Relaxed structures: Bi on ZnS(001)

The contact is strained to fit the semiconductor's face, in one or more orientations, and the learned potential PET-MAD chose the terminations. DFT then relaxed each cell, with the semiconductor's middle held.

A periodic cell with two interfaces (Bi27S60Zn54), relaxed in r2SCAN:
141
Lattice="-7.6198 0 0 -3.8099 -11.4297 0 0.1587 -4.827 38.9038" pbc="T T T"
S -7.62 -9.525 0.673
S -3.81 -9.525 0.673
S -7.62 -5.715 0.673
S -3.81 -5.715 0.673
S -7.62 -1.905 0.673
S -3.81 -1.905 0.673
Zn -9.525 -9.525 2.021
Zn -5.715 -9.525 2.021
Zn -5.715 -5.715 2.021
Zn -1.905 -5.715 2.021
Zn -5.715 -1.905 2.021
Zn -1.905 -1.905 2.021
S -9.525 -11.43 3.368
S -5.715 -11.43 3.368
S -9.525 -7.62 3.368
S -5.715 -7.62 3.368
S -5.715 -3.81 3.368
S -1.905 -3.81 3.368
Zn -7.62 -11.43 4.715
Zn -3.81 -11.43 4.715
Zn -7.62 -7.62 4.715
Zn -3.81 -7.62 4.715
Zn -7.62 -3.81 4.715
Zn -3.81 -3.81 4.715
S -7.618 -9.532 6.059
S -3.82 -9.532 6.058
S -7.618 -5.714 6.051
S -3.824 -5.713 6.053
S -7.621 -1.902 6.061
S -3.816 -1.901 6.062
Zn -9.53 -9.556 7.406
Zn -5.719 -9.547 7.435
Zn -5.723 -5.715 7.427
Zn -1.909 -5.709 7.391
Zn -5.72 -1.899 7.431
Zn -1.909 -1.888 7.419
S -9.541 -7.627 8.7
S -1.913 -3.809 8.736
S -9.527 -11.433 8.79
S -5.713 -11.442 8.804
S -5.729 -7.629 8.751
S -5.73 -3.807 8.766
Zn -7.659 -7.642 10.074
Zn -3.804 -7.639 10.08
Zn -7.645 -3.781 10.12
Zn -3.812 -3.807 10.104
Zn -7.627 -11.441 10.175
Zn -3.802 -11.43 10.183
S -7.821 -5.732 11.402
S -3.692 -5.737 11.425
S -7.78 -9.505 11.47
S -3.672 -9.491 11.476
S -3.667 -1.941 11.496
S -0.116 -1.912 11.529
Bi -5.765 -5.851 12.89
Bi -5.734 -9.179 12.956
Bi -5.687 -2.42 12.989
Bi -7.691 -12.642 15.624
Bi -3.826 -10.557 15.708
Bi -7.728 -8.176 15.813
Bi -3.763 -5.879 15.819
Bi -7.725 -3.622 15.822
Bi -5.075 -8.243 17.333
Bi -5.043 -3.531 17.304
Bi -8.899 -10.493 17.419
Bi -5.034 -12.738 17.474
Bi -1.243 -5.904 17.517
Bi -10.331 -12.745 19.863
Bi -6.234 -5.92 19.91
Bi -6.159 -10.4 19.996
Bi -2.542 -3.62 20.015
Bi -2.511 -8.251 20.074
Bi -7.5 -3.676 21.541
Bi -7.511 -12.662 21.577
Bi -7.459 -8.164 21.564
Bi -3.7 -10.545 21.74
Bi -3.715 -5.909 21.651
Bi -5.944 -13.861 24.108
Bi -9.03 -14.111 24.4
Bi -5.9 -6.89 24.484
Bi -1.466 -6.827 24.559
S -5.609 -12.213 26.043
S -9.331 -12.24 26.07
S -9.335 -8.836 26.084
S -5.61 -8.827 26.076
S -5.52 -4.82 26.151
S -1.67 -4.81 26.18
Zn -3.678 -12.476 27.327
Zn -7.447 -12.422 27.439
Zn -3.659 -8.648 27.375
Zn -7.47 -8.693 27.476
Zn -3.575 -4.884 27.508
Zn -7.438 -4.828 27.557
S -3.662 -10.566 28.741
S -7.45 -14.358 28.772
S -3.638 -14.313 28.793
S -7.437 -6.769 28.816
S -3.644 -6.79 28.804
S -7.466 -10.564 28.852
Zn -9.348 -14.344 30.145
Zn -5.552 -14.346 30.144
Zn -9.403 -10.553 30.141
Zn -5.532 -10.551 30.147
Zn -5.541 -6.754 30.171
Zn -1.734 -6.752 30.156
S -9.368 -12.45 31.495
S -5.551 -12.453 31.496
S -5.547 -8.654 31.504
S -1.75 -8.651 31.496
S -5.55 -4.827 31.484
S -1.742 -4.83 31.48
Zn -7.46 -12.444 32.846
Zn -7.461 -8.641 32.847
Zn -7.458 -4.827 32.844
Zn -3.646 -4.826 32.845
Zn -3.65 -12.45 32.851
Zn -3.647 -8.637 32.855
S -7.461 -14.352 34.189
S -3.651 -14.352 34.189
S -7.461 -10.542 34.189
S -3.651 -10.542 34.189
S -7.461 -6.732 34.189
S -3.651 -6.732 34.189
Zn -9.366 -14.352 35.536
Zn -5.556 -14.352 35.536
Zn -9.366 -10.542 35.536
Zn -5.556 -10.542 35.536
Zn -5.556 -6.732 35.536
Zn -1.746 -6.732 35.536
S -9.366 -12.447 36.883
S -5.556 -12.447 36.883
S -5.556 -8.637 36.883
S -1.746 -8.637 36.883
S -5.556 -4.827 36.883
S -1.746 -4.827 36.883
Zn -7.461 -12.447 38.23
Zn -3.651 -12.447 38.23
Zn -7.461 -8.637 38.23
Zn -3.651 -8.637 38.23
Zn -7.461 -4.827 38.23
Zn -3.651 -4.827 38.23
